Relaxed structures: amorphous Ga16Si16Te68 oxide

A learned potential made each cell by melting and quenching, and DFT then relaxed it at 0 K.

A cell of the glass, with its volume free (Ga6O65Si5Te23), relaxed in r2SCAN+rVV10:
99
Lattice="11.4926 0 0 0 11.4926 0 0 0 11.4926" pbc="T T T"
O 0.733 4.512 0.092
O 4.907 2.803 0.225
O 10.58 1.472 0.441
O 9.597 8.491 0.447
Ga 5.924 4.318 0.602
O 5.589 10.689 0.639
Te 11.073 7.455 0.877
O 3.544 8.317 0.883
O 7.371 1.447 0.981
O 0.858 8.847 1.021
O 1.352 0.162 1.13
Ga 3.562 6.446 1.116
Si 1.311 4.3 1.643
O 2.798 4.877 1.65
O 1.193 2.72 1.843
O 9.127 4.083 1.875
Te 5.924 9.309 1.875
Te 2.497 9.335 2.102
O 5.957 4.159 2.408
Te 6.321 1.03 2.501
O 4.687 6.496 2.627
Ga 1.341 1.132 2.729
O 0.422 5.129 2.702
O 10.701 7.445 2.819
O 7.026 10.686 2.818
O 3.121 0.858 3.143
O 4.523 9.618 3.052
O 2.152 7.944 3.292
Si 5.146 5.174 3.413
Te 8.829 3.879 3.643
O 7.485 1.769 3.715
Si 11.196 6.158 3.726
O 7.602 8.007 3.787
O 0.182 0.346 3.891
O 10.274 2.572 3.864
O 4.15 4.263 4.34
O 9.919 5.377 4.37
Te 8.929 9.502 4.422
O 6.286 5.734 4.489
O 2.09 2.785 4.566
Te 3.717 1.68 4.721
O 0.735 6.519 4.947
Te 6.386 7.52 5.185
Te 10.781 1.35 5.259
O 10.052 8.406 5.444
O 9.439 11.419 5.366
Te 1.94 7.965 5.454
O 3.451 6.983 5.607
O 2.924 0.236 5.719
Te 2.607 4.29 5.751
O 7.595 9.548 5.81
Te 7.581 1.013 6.348
O 9.005 2.25 6.317
O 7.633 6.749 6.377
O 0.676 3.847 6.529
O 3.491 2.873 6.625
Ga 9.346 7.379 6.819
Te 6.954 4.27 6.914
O 10.588 6.168 7.249
O 6.553 2.396 7.336
O 5.358 4.922 7.511
O 1.54 7.529 7.502
O 5.593 9.817 7.59
Te 2.809 0.466 7.666
O 1.016 0.85 7.678
O 8.051 0.011 7.882
Te 10.973 4.442 7.853
Ga 7.487 9.714 7.853
O 0.045 9.729 8.016
O 2.837 10.117 8.005
O 8.804 8.468 8.188
O 8.036 4.659 8.465
Te 10.718 11.3 8.784
O 0.862 5.095 8.988
Te 1.314 8.616 9.011
O 6.446 6.592 9.421
Te 4.969 9.867 9.375
Te 4.577 6.171 9.514
O 4.266 8.035 9.457
O 10.904 2.611 9.595
Si 7.698 5.605 9.807
O 6.826 9.563 9.773
O 5.928 0.719 9.938
O 11.308 7.813 9.906
O 9.566 10.289 9.893
Te 4.374 2.362 9.982
Ga 9.474 8.327 9.979
O 8.459 1.654 10.124
O 2.841 3.703 10.055
O 8.964 6.492 10.161
O 0.565 11.276 10.169
O 3.194 0.969 10.349
Si 1.746 4.87 10.338
O 2.532 6.268 10.671
Te 7.439 0.164 10.908
O 7.283 4.496 10.917
Te 9.671 2.862 10.993
Te 1.007 1.353 11.234
O 4.962 5.864 11.432

A cell of the glass, with its volume free (Ga4O64Si6Te23), relaxed in r2SCAN+rVV10:
97
Lattice="11.3606 0 0 0 11.3606 0 0 0 11.3606" pbc="T T T"
Te 11.099 6.539 0.007
Te 3.274 7.951 0.008
O 2.265 3.906 0.144
O 7.816 3.316 0.199
O 0.68 10.321 0.164
O 3.321 10.825 0.427
O 6.103 0.892 0.459
Si 1.836 0.005 0.656
O 1.844 6.916 0.833
O 9.236 10.26 0.918
O 5.255 3.379 1.431
O 11.128 4.966 1.378
O 4.822 8.128 1.535
Te 6.108 6.781 1.606
O 10.749 7.57 1.618
Te 2.542 3.057 1.902
O 7.554 7.952 2.033
Te 10.004 0.13 2.227
O 1.556 0.228 2.246
O 1.951 8.9 2.32
O 0.704 2.772 2.421
Ga 9.164 7.131 2.472
Te 10.352 3.814 2.604
O 8.759 5.283 2.592
O 2.685 4.688 2.783
Te 5.893 2.428 2.955
Te 1.481 7.167 3.015
O 8.458 0.153 3.223
O 10.954 10.182 3.312
O 3.319 7.017 3.647
Te 6.66 10.213 3.715
Te 1.548 10.224 3.758
O 4.242 2.498 3.871
O 6.67 3.84 3.934
O 10.973 4.457 4.258
O 6.531 6.46 4.262
O 9.155 7.121 4.337
Te 3.916 5.421 4.546
O 1.053 8.412 4.549
Te 7.998 5.313 4.607
O 5.239 9.029 4.584
O 6.298 0.295 4.886
O 7.808 9.602 5.052
Te 1.138 3.359 5.338
O 10.998 1.983 5.548
O 2.349 5.119 5.525
Te 10.29 8.323 5.756
O 0.977 10.962 5.762
O 11.098 6.554 5.893
O 4.392 6.689 6.041
Te 5.838 7.945 6.04
Te 3.996 1.29 6.098
Ga 7.739 11.255 6.239
O 9.616 10.965 6.327
O 7.906 1.694 6.703
O 2.406 2.227 6.678
O 7.578 5.631 6.651
Te 11.136 0.561 6.814
O 5.169 2.574 6.779
O 0.404 4.147 6.909
O 8.918 7.877 7.029
Si 11.349 5.695 7.24
O 4.754 8.943 7.348
O 0.02 8.752 7.371
O 6.798 10.549 7.648
O 4.189 0.16 7.666
Si 8.561 6.417 7.653
Te 7.003 2.81 7.88
Te 1.837 8.215 7.882
O 9.936 5.628 8.057
Si 5.271 10.333 8.101
O 1.094 6.427 8.176
O 8.935 2.885 8.834
O 7.725 6.668 8.997
O 3.231 4.383 9.1
O 1.486 9.698 9.145
O 6.54 1.732 9.328
Te 4.645 5.566 9.447
O 2.902 7.483 9.464
O 10.256 10.571 9.572
O 5.104 10.177 9.697
Te 2.41 2.741 9.972
O 5.813 4.3 10.101
Si 0.172 9.698 10.123
O 11.067 8.179 10.327
O 8.263 8.901 10.304
O 4.069 1.96 10.393
Si 7.988 7.335 10.442
Te 8.584 10.807 10.516
Te 9.391 3.043 10.629
Ga 4.742 0.16 10.876
Ga 6.052 2.653 11.081
O 6.546 7.041 11.121
O 9.57 1.226 11.152
O 1.539 1.406 11.248
O 4.151 6.198 11.229
O 9.116 6.481 11.262

A cell of the glass, with its volume free (Ga6O65Si5Te23), relaxed in r2SCAN+rVV10:
99
Lattice="11.3245 0 0 0 11.3245 0 0 0 11.3245" pbc="T T T"
Te 4.529 1.747 0.022
O 9.383 7.216 0.349
O 6.454 1.57 0.368
O 9.759 3.2 0.366
O 4.533 11.268 0.724
Si 2.433 5.383 0.781
O 0.816 5.732 0.838
O 3.121 8.342 0.757
O 8.939 0.699 0.913
O 2.664 3.75 0.915
Ga 10.082 10.515 0.889
Te 6.531 10.914 1.021
O 5.491 6.484 1.111
O 5.821 8.986 1.088
Te 1.358 2.451 1.348
O 0.318 0.106 1.39
Te 1.733 10.118 1.509
Te 8.598 2.359 1.715
O 0.269 8.921 1.716
O 7.815 5.17 1.882
O 8.877 9.569 1.902
Te 4.504 7.87 1.968
O 3.135 5.977 2.17
Te 8.267 7.813 2.17
Te 6.102 4.801 2.381
Te 10.986 5.27 2.536
O 2.527 1.572 2.579
O 10.074 2.413 2.962
O 1.16 4.093 3.025
O 9.792 7.159 3.071
O 7.59 1.117 3.341
O 0.749 6.553 3.503
Ga 11.302 8.321 3.53
O 4.877 1.759 3.685
O 5.994 6.245 3.69
Ga 2.42 5.552 3.94
O 7.601 8.546 3.948
Si 3.318 1.359 4.03
O 6.827 3.724 3.995
O 1.633 9.097 4.027
O 3.209 11.117 4.372
O 10.294 4.639 4.454
Te 6.582 1.97 4.65
O 4.078 4.607 4.69
O 3.55 7.12 4.728
O 10.285 9.329 4.697
Te 10.639 2.793 4.905
O 2.632 2.241 5.194
Te 8.526 9.45 5.343
Te 4.974 6.112 5.366
O 1.621 5.095 5.594
Te 2.548 9.629 5.567
O 8.978 2.516 5.745
O 6.088 9.682 6.158
Te 11.304 5.687 6.304
O 8.667 7.84 6.348
O 1.071 10.696 6.313
O 1.665 8.027 6.67
O 10.943 3.833 6.761
O 4.756 2.104 6.902
Te 3.135 3.206 6.86
O 6.968 3.595 7.133
Ga 8.848 3.652 7.342
O 9.105 5.508 7.255
O 9.881 10.563 7.643
O 6.772 0.708 7.706
O 3.556 6.28 7.705
Si 8.616 6.975 7.729
O 2.156 1.999 7.865
Si 2.144 7.051 7.877
Te 5.946 10.326 7.868
O 0.881 5.988 8.056
Te 0.486 10.181 8.111
Te 5.941 2.597 8.414
O 7.13 6.903 8.359
O 7.686 9.64 8.388
O 2.607 10.36 8.46
O 4.338 3.839 8.634
O 9.668 7.574 8.835
O 0.252 0.472 9.039
O 9.27 2.95 9.003
O 2.188 7.883 9.309
Te 8.805 11.002 9.257
Ga 4.28 5.6 9.357
Ga 1.447 1.766 9.51
O 4.542 1.156 9.584
O 4.956 7.52 9.685
O 10.042 5.207 10.021
Te 3.227 9.348 9.97
O 0.456 3.173 10.143
O 6.038 5.201 10.108
Si 10.209 3.574 10.164
Te 6.641 6.964 10.259
Te 10.676 6.941 10.379
O 9.882 9.947 10.43
O 7.048 10.439 10.622
O 3.056 5.728 10.7
O 1.635 9.974 10.908
O 2.273 1.422 11.2

A cell of the glass, with its volume free (Ga6O65Si5Te23), relaxed in r2SCAN+rVV10:
99
Lattice="11.3734 0 0 0 11.3734 0 0 0 11.3734" pbc="T T T"
O 6.987 4.968 0.016
O 0.528 5.427 0.097
Te 3.711 7.541 0.106
O 6.092 0.204 0.325
Te 5.377 2.104 0.291
O 2.191 3.382 0.425
O 4.168 9.427 0.384
O 9.432 9.364 0.575
O 5.241 6.774 0.875
Si 1.582 4.72 1.083
O 11.328 0.311 1.198
Si 5.959 5.318 1.22
O 4.879 4.112 1.333
Te 1.777 0.889 1.514
O 2.673 5.795 1.629
O 4.151 1.633 1.661
Si 3.793 9.706 1.993
Te 10.659 9.295 2.136
O 3.34 8.13 2.208
O 2.427 10.558 2.197
Te 10.33 2.906 2.331
O 9.278 4.441 2.263
O 0.704 4.257 2.428
O 10.552 7.449 2.553
O 6.624 5.576 2.66
Te 7.083 10.276 2.658
O 6.373 2.438 2.779
O 5.023 10.238 2.863
Ga 4.456 3.074 2.999
O 8.93 1.786 3.092
O 9.159 9.953 3.096
O 6.923 8.457 3.248
Ga 3.217 6.563 3.319
O 2.666 2.588 3.601
Te 8.314 5.735 3.628
O 4.015 4.912 3.848
O 11.15 2.666 4.086
O 7.143 11.347 4.171
Te 7.434 2.152 4.283
Ga 11.364 7.248 4.265
Te 1.411 3.699 4.406
O 1.738 6.748 4.413
O 4.639 7.455 4.534
O 11.265 9.106 4.533
O 7.883 4.17 4.597
Si 6.228 7.88 4.62
O 5.119 2.905 4.91
O 10.286 5.864 4.961
O 7.195 6.677 5.095
Te 10.348 10.631 5.401
Te 5.017 4.663 5.585
O 6.192 9.133 5.679
Te 3.79 9.249 5.883
O 1.433 2.41 6.013
O 9.617 1.11 6.28
O 9.159 9.561 6.396
O 3.321 4.354 6.463
O 2.051 8.782 6.536
O 0.324 10.863 6.847
Ga 7.407 9.76 6.945
O 9.542 3.735 6.978
O 0.482 4.967 7.032
Te 10.051 5.705 6.976
Te 1.723 6.56 7.039
O 11.358 7.375 6.983
O 3.41 10.828 7.02
O 7.148 0.188 7.203
Te 2.865 2.499 7.264
O 5.93 3.592 7.265
O 4.352 8.171 7.347
Te 10.498 2.186 7.519
O 5.787 6.111 8.037
Te 1.752 10.464 8.039
Te 5.806 1.1 8.126
O 6.834 8.629 8.332
O 1.894 0.957 8.403
Si 5.515 7.669 8.398
O 2.224 3.438 8.743
O 1.925 6.69 8.931
O 9.386 1.628 8.977
Te 6.085 4.368 8.977
O 7.935 4.827 8.98
O 10.333 5.746 9.187
O 5.395 10.899 9.209
O 6.765 2.212 9.303
O 4.855 7.789 9.873
O 10.856 10.734 9.894
Ga 0.472 6.47 10.019
O 8.164 10.652 9.99
Te 9.824 8.985 10.106
O 4.179 2.151 10.193
Ga 2.165 2.28 10.269
O 0.186 2.179 10.368
Te 8.905 5.315 10.619
O 0.113 8.2 10.598
Te 6.488 10.099 10.564
Te 10.174 0.986 10.684
O 8.607 7.126 10.786
O 2.275 0.56 11.138

A cell of the glass, with its volume free (Ga6O67Si6Te23), relaxed in r2SCAN+rVV10:
102
Lattice="11.5054 0 0 0 11.5054 0 0 0 11.5054" pbc="T T T"
Te 0.54 6.073 0.325
O 3.298 9.428 0.254
O 0.549 10.158 0.268
Te 8.65 1.307 0.728
O 4.17 6.516 0.686
Te 10.65 9.003 0.73
O 7.584 11.272 0.956
O 2.863 0.577 1.258
Ga 2.113 10.378 1.31
Te 4.043 2.175 1.412
O 5.391 3.967 1.383
O 0.365 7.64 1.442
O 1.75 5.343 1.641
O 5.292 10.186 1.672
O 8.09 4.277 1.929
O 10.467 3.445 2.128
O 11.196 0.492 2.176
O 5.469 1.298 2.281
Ga 3.28 6.141 2.28
O 6.908 6.364 2.637
O 10.418 9.546 2.583
Te 6.548 11.013 2.832
Te 0.395 2.298 2.904
Si 9.426 4.446 2.869
O 3.19 2.763 3.006
Te 6.269 4.512 2.956
O 1.582 9.978 3.025
O 10.009 5.945 3.062
Te 5.76 7.854 3.083
O 7.224 9.112 3.101
O 2.973 7.676 3.317
O 4.557 5.51 3.495
Te 11.503 10.799 3.664
O 1.302 0.921 4.125
O 10.317 1.642 4.119
O 5.059 10.381 4.115
O 9.063 3.965 4.4
O 0.449 3.607 4.481
Te 3.451 1.392 4.649
O 5.059 2.647 4.838
O 0.914 6.174 4.751
Ga 10.472 6.399 4.775
O 5.699 7.675 4.959
Te 2.113 7.984 4.969
Te 2.018 4.494 5.202
O 10.611 8.17 5.439
O 8.374 6.851 5.459
Te 9.917 2.69 5.643
O 6.459 4.802 5.66
O 2.562 2.508 5.846
O 3.234 9.433 5.774
O 6.705 0 5.883
O 8.08 2.198 5.872
Ga 4.934 6.253 5.957
O 3.135 6.73 5.973
Te 5.043 10.204 6.013
Si 5.407 3.589 6.1
O 4.113 0.311 6.434
O 10.373 5.391 6.403
Te 9.236 8.712 6.595
O 10.119 0.767 6.73
Si 7.05 1.294 6.731
O 4.26 4.545 6.721
Te 7.917 5.795 6.946
O 1.316 4.476 6.966
O 5.959 2.489 7.199
O 6.189 6.65 7.414
Si 0.077 5.433 7.492
O 0.601 6.899 7.786
O 8.793 7.352 7.915
O 10.451 9.372 7.941
O 7.428 0.909 8.303
Te 2.537 10.599 8.496
Te 9.819 0.603 8.565
O 9.462 2.548 8.776
O 11.099 4.669 8.842
Ga 0.085 8.211 8.909
O 0.221 0.979 8.964
Te 3.467 3.23 9.14
O 4.252 10.02 9.072
O 6.744 4.09 9.249
O 1.601 9.195 9.236
Ga 6.602 2.229 9.339
Te 6.03 7.904 9.282
O 4.353 7.076 9.538
Si 10.204 3.667 9.723
O 4.786 2.066 9.791
O 2.454 0.27 10.002
O 7.12 6.624 10.17
O 3.978 4.644 10.291
O 2.088 2.828 10.398
O 9.127 4.666 10.471
O 1.995 6.425 10.602
O 11.08 7.615 10.579
Si 3.611 6.213 10.731
Te 0.854 1.342 10.752
O 11.091 2.928 10.84
Te 7.279 4.781 10.914
O 9.733 0.514 10.956
O 7.462 2.278 11.04
O 5.913 8.873 10.993
Te 4.807 10.407 11.274

A cell of the glass, with its volume free (Ga4O66Si6Te24), relaxed in r2SCAN+rVV10:
100
Lattice="11.4907 0 0 0 11.4907 0 0 0 11.4907" pbc="T T T"
O 9.873 9.501 0.066
O 4.24 3.344 0.322
Te 3.571 5.106 0.289
O 9.135 4.139 0.499
Te 11.363 10.47 0.57
O 6.219 10.96 0.698
Te 7.544 5.073 0.761
Ga 4.393 11.376 0.812
O 10.128 0.538 0.964
Te 11.475 6.556 0.961
O 3.332 9.924 1.189
O 4.943 5.845 1.302
O 9.688 7.017 1.25
Ga 8.625 8.613 1.282
O 6.738 3.425 1.47
Te 4.203 8.347 1.802
O 11.376 4.819 1.87
O 4.488 1.087 2.191
O 2.567 7.623 2.421
O 7.193 7.783 2.37
Te 8.904 0.356 2.585
O 8.891 9.977 2.586
O 8.051 5.228 2.812
Te 10.123 3.861 2.925
O 0.151 7.427 3.186
O 1.691 0.594 3.301
O 0.106 2.754 3.423
O 3.024 3.066 3.405
O 10.489 0.348 3.664
O 4.282 9.217 3.66
Te 7.283 6.679 3.833
Te 3.747 1.31 3.872
Te 1.48 8.608 3.9
Si 0.379 1.221 3.98
Te 2.631 4.727 4.271
O 5.511 2.294 4.408
O 10.408 5.018 4.385
O 7.857 0.158 4.457
O 8.841 7.448 4.491
Ga 10.586 7 4.714
O 2.308 7.315 4.995
O 6.622 9.083 4.999
Si 5.005 9.558 5.072
O 11.39 8.731 5.294
O 4.052 4.738 5.444
Te 8.251 10.045 5.475
O 4.842 11.063 5.523
O 0.491 1.324 5.597
O 1.475 4.237 5.685
Te 6.476 1.831 5.967
O 7.816 3.121 5.976
O 11.436 6.363 6.235
O 4.401 8.51 6.207
O 2.977 2.053 6.49
Te 11.12 4.537 6.577
Te 1.876 0.472 6.811
O 9.199 5.294 6.89
Te 3.082 7.35 6.897
O 9.27 8.397 7.121
O 7.606 10.803 7.056
O 5.45 3.061 7.178
Ga 11.315 8.608 7.198
O 1.797 8.615 7.414
Te 3.696 3.605 7.488
O 5.591 5.74 7.812
O 11.17 10.328 7.936
Te 7.909 4.513 7.991
O 0.76 1.186 8.192
O 0.448 4.941 8.341
O 6.832 8.226 8.306
Te 5.975 10.302 8.339
O 3.056 11.434 8.346
O 10.945 7.479 8.72
O 4.023 7.833 8.69
Si 11.232 0.089 8.918
O 5.491 0.677 8.89
O 9.298 3.515 8.945
Te 8.692 8.042 8.888
O 3.603 2.513 9.087
O 9.851 0.88 9.234
O 8.24 6.144 9.162
Si 3.913 0.918 9.323
Si 0.292 6.238 9.316
Te 5.464 6.718 9.366
O 1.795 6.817 9.626
O 7.406 10.526 9.635
O 4.114 5.323 9.963
Te 2.408 8.563 10.22
O 5.186 9.634 10.166
O 0.412 11.211 10.393
Te 9.641 2.381 10.474
O 6.646 4.167 10.512
O 11.106 5.748 10.719
O 3.621 0.629 10.863
O 7.936 1.797 10.874
Si 6.589 9.953 10.977
Te 6.029 2.579 11.381
O 3.486 7.57 11.433
O 0.844 8.647 11.352
O 7.34 8.616 11.448
